Relaxed structures: SnCd4Se5

In SnCd4Se5, every Cd atom was replaced by Zn, Hg or Pb. Each began in the structure of SnCd4Se5, and the atoms and the lattice relaxed within its symmetry.

SnCd4Se5 (I-4), relaxed in LDA (CP2K):
{"group": "I-4", "cell": {"a": 9.704, "c": 6.185}, "sites": [["Cd", "8g", 0.1004, 0.3059, 0.4994], ["Se", "2d", 0, 0.5, 0.75], ["Se", "8g", 0.1067, 0.7895, 0.2706], ["Sn", "2a", 0, 0, 0]]}

SnZn4Se5 (I-4), relaxed in PBEsol (our DFT code):
{"group": "I-4", "cell": {"a": 9.158, "c": 5.898}, "sites": [["Se", "2d", 0, 0.5, 0.75], ["Se", "8g", 0.1147, 0.7766, 0.2903], ["Sn", "2a", 0, 0, 0], ["Zn", "8g", 0.0997, 0.3096, 0.4989]]}

SnZn4Se5 (I-4), relaxed in r2SCAN (our DFT code):
{"group": "I-4", "cell": {"a": 9.217, "c": 5.937}, "sites": [["Se", "2d", 0, 0.5, 0.75], ["Se", "8g", 0.1152, 0.7765, 0.2906], ["Sn", "2a", 0, 0, 0], ["Zn", "8g", 0.0992, 0.3094, 0.4982]]}

SnZn4Se5 (I-4), relaxed in r2SCAN+SOC (our DFT code):
{"group": "I-4", "cell": {"a": 9.217, "c": 5.936}, "sites": [["Se", "2d", 0, 0.5, 0.75], ["Se", "8g", 0.1152, 0.7765, 0.2906], ["Sn", "2a", 0, 0, 0], ["Zn", "8g", 0.0992, 0.3094, 0.4982]]}

SnZn4Se5 (I-4), relaxed in LDA (CP2K):
{"group": "I-4", "cell": {"a": 9.083, "c": 5.848}, "sites": [["Se", "2d", 0, 0.5, 0.75], ["Se", "8g", 0.1144, 0.7767, 0.29], ["Sn", "2a", 0, 0, 0], ["Zn", "8g", 0.0999, 0.3095, 0.4994]]}

SnHg4Se5 (I-4), relaxed in PBEsol (our DFT code):
{"group": "I-4", "cell": {"a": 9.827, "c": 6.274}, "sites": [["Hg", "8g", 0.1035, 0.3066, 0.5014], ["Se", "2d", 0, 0.5, 0.75], ["Se", "8g", 0.1038, 0.7915, 0.269], ["Sn", "2a", 0, 0, 0]]}

SnHg4Se5 (I-4), relaxed in r2SCAN (our DFT code):
{"group": "I-4", "cell": {"a": 9.9, "c": 6.338}, "sites": [["Hg", "8g", 0.106, 0.3092, 0.4993], ["Se", "2d", 0, 0.5, 0.75], ["Se", "8g", 0.1034, 0.7923, 0.2721], ["Sn", "2a", 0, 0, 0]]}

SnHg4Se5 (I-4), relaxed in r2SCAN+SOC (our DFT code):
{"group": "I-4", "cell": {"a": 9.863, "c": 6.325}, "sites": [["Hg", "8g", 0.1068, 0.3095, 0.5], ["Se", "2d", 0, 0.5, 0.75], ["Se", "8g", 0.1034, 0.7915, 0.2734], ["Sn", "2a", 0, 0, 0]]}

SnHg4Se5 (I-4), relaxed in LDA (CP2K):
{"group": "I-4", "cell": {"a": 9.73, "c": 6.234}, "sites": [["Hg", "8g", 0.1052, 0.3074, 0.5014], ["Se", "2d", 0, 0.5, 0.75], ["Se", "8g", 0.1026, 0.7921, 0.27], ["Sn", "2a", 0, 0, 0]]}

SnHg4Se5 (I-4), held on the lattice of SnCd4Se5, relaxed in HSE06 (our DFT code):
{"group": "I-4", "cell": {"a": 9.883, "c": 6.289}, "sites": [["Hg", "8g", 0.1028, 0.3068, 0.5001], ["Se", "2d", 0, 0.5, 0.75], ["Se", "8g", 0.1052, 0.7906, 0.2703], ["Sn", "2a", 0, 0, 0]]}

SnHg4Se5 (I-4), held on the lattice of SnCd4Se5, relaxed in PBEsol (our DFT code):
{"group": "I-4", "cell": {"a": 9.776, "c": 6.229}, "sites": [["Hg", "8g", 0.1073, 0.3092, 0.5005], ["Se", "2d", 0, 0.5, 0.75], ["Se", "8g", 0.1022, 0.7925, 0.273], ["Sn", "2a", 0, 0, 0]]}

SnHg4Se5 (I-4), held on the lattice of SnCd4Se5, relaxed in r2SCAN (our DFT code):
{"group": "I-4", "cell": {"a": 9.858, "c": 6.285}, "sites": [["Hg", "8g", 0.11, 0.3117, 0.4989], ["Se", "2d", 0, 0.5, 0.75], ["Se", "8g", 0.1016, 0.7932, 0.2761], ["Sn", "2a", 0, 0, 0]]}

SnHg4Se5 (I-4), held on the lattice of SnCd4Se5, relaxed in r2SCAN+SOC (our DFT code):
{"group": "I-4", "cell": {"a": 9.858, "c": 6.281}, "sites": [["Hg", "8g", 0.1074, 0.3096, 0.5005], ["Se", "2d", 0, 0.5, 0.75], ["Se", "8g", 0.103, 0.7915, 0.2741], ["Sn", "2a", 0, 0, 0]]}

SnHg4Se5 (I-4), held on the lattice of SnCd4Se5, relaxed in LDA (CP2K):
{"group": "I-4", "cell": {"a": 9.705, "c": 6.184}, "sites": [["Hg", "8g", 0.1076, 0.309, 0.5009], ["Se", "2d", 0, 0.5, 0.75], ["Se", "8g", 0.1015, 0.7928, 0.2728], ["Sn", "2a", 0, 0, 0]]}
